Relaxed structures: Mg2C3

Superlattices of Mg2C3 and Zn2C3 were built with (010) interfaces. Each has n planes of Mg and then n of Zn, and n was varied. Each stands free: its atoms and lattice relaxed, so the two kinds of layer share one in-plane lattice. The two pure crystals are given unstrained, in the same structure.

Mg2C3 (C2/m), relaxed in vdW-DF2 (VASP):
{"group": "C2/m", "cell": {"a": 4.805, "b": 4.741, "c": 5.143, "beta": 105.35}, "sites": [["C", "2a", 0, 0, 0], ["C", "4i", 0.191, 0, 0.2405], ["Mg", "4i", 0.1898, 0.5, 0.3072]]}

MgZnC3 (P2/m), 1 + 1 superlattice, relaxed in PBEsol (VASP):
{"group": "P2/m", "cell": {"a": 5.78, "b": 3.664, "c": 6.353, "beta": 116.21}, "sites": [["C", "1a", 0, 0, 0], ["C", "1f", 0, 0.5, 0.5], ["C", "2m", 0.2462, 0, 0.042], ["C", "2n", 0.254, 0.5, 0.5749], ["Mg", "2n", 0.3119, 0.5, 0.2545], ["Zn", "2m", 0.3415, 0, 0.766]]}

MgZnC3 (P2/m), 1 + 1 superlattice, relaxed in vdW-DF2 (VASP):
{"group": "P2/m", "cell": {"a": 5.853, "b": 3.772, "c": 6.481, "beta": 114.29}, "sites": [["C", "1a", 0, 0, 0], ["C", "1f", 0, 0.5, 0.5], ["C", "2m", 0.2451, 0, 0.0564], ["C", "2n", 0.248, 0.5, 0.5706], ["Mg", "2n", 0.3225, 0.5, 0.2585], ["Zn", "2m", 0.326, 0, 0.7661]]}

MgZnC3 (P2/m), 1 + 1 superlattice, relaxed in HSE06 (VASP):
{"group": "P2/m", "cell": {"a": 5.755, "b": 3.697, "c": 6.395, "beta": 115.0}, "sites": [["C", "1a", 0, 0, 0], ["C", "1f", 0, 0.5, 0.5], ["C", "2m", 0.2475, 0, 0.0541], ["C", "2n", 0.2521, 0.5, 0.577], ["Mg", "2n", 0.3166, 0.5, 0.2598], ["Zn", "2m", 0.3355, 0, 0.7688]]}

MgZnC3 (P2/c), 2 + 2 superlattice, relaxed in PBEsol (VASP):
{"group": "P2/c", "cell": {"a": 5.764, "b": 7.344, "c": 6.334, "beta": 114.97}, "sites": [["C", "2e", 0, 0.1149, 0.25], ["C", "2e", 0, 0.3663, 0.75], ["C", "4g", 0.2481, 0.1143, 0.3012], ["C", "4g", 0.2532, 0.3657, 0.8273], ["Mg", "4g", 0.3161, 0.3695, 0.5089], ["Zn", "4g", 0.3392, 0.1217, 0.0188]]}

MgZnC3 (P2/c), 2 + 2 superlattice, relaxed in vdW-DF2 (VASP):
{"group": "P2/c", "cell": {"a": 5.836, "b": 7.522, "c": 6.486, "beta": 113.35}, "sites": [["C", "2e", 0, 0.1205, 0.25], ["C", "2e", 0, 0.3723, 0.75], ["C", "4g", 0.2456, 0.1199, 0.3125], ["C", "4g", 0.2483, 0.3721, 0.8263], ["Mg", "4g", 0.322, 0.3704, 0.515], ["Zn", "4g", 0.3251, 0.1228, 0.0176]]}

MgZnC3 (P2/c), 2 + 2 superlattice, relaxed in HSE06 (VASP):
{"group": "P2/c", "cell": {"a": 5.737, "b": 7.392, "c": 6.39, "beta": 113.93}, "sites": [["C", "2e", 0, 0.1169, 0.25], ["C", "2e", 0, 0.368, 0.75], ["C", "4g", 0.2485, 0.1169, 0.3111], ["C", "4g", 0.2514, 0.3679, 0.83], ["Mg", "4g", 0.3188, 0.3705, 0.5141], ["Zn", "4g", 0.3338, 0.1223, 0.0209]]}

Zn2C3 (C2/m), relaxed in PBEsol (VASP):
{"group": "C2/m", "cell": {"a": 6.12, "b": 3.571, "c": 5.758, "beta": 114.62}, "sites": [["C", "2a", 0, 0, 0], ["C", "4i", 0.0585, 0, 0.2491], ["Zn", "4i", 0.2381, 0, 0.6664]]}

Zn2C3 (C2/m), relaxed in vdW-DF2 (VASP) (doubtful: this method may have relaxed the cell to another structure than the given one):
{"group": "C2/m", "cell": {"a": 6.412, "b": 3.66, "c": 5.772, "beta": 109.73}, "sites": [["C", "2a", 0, 0, 0], ["C", "4i", 0.1048, 0, 0.2416], ["Zn", "4i", 0.212, 0, 0.6794]]}
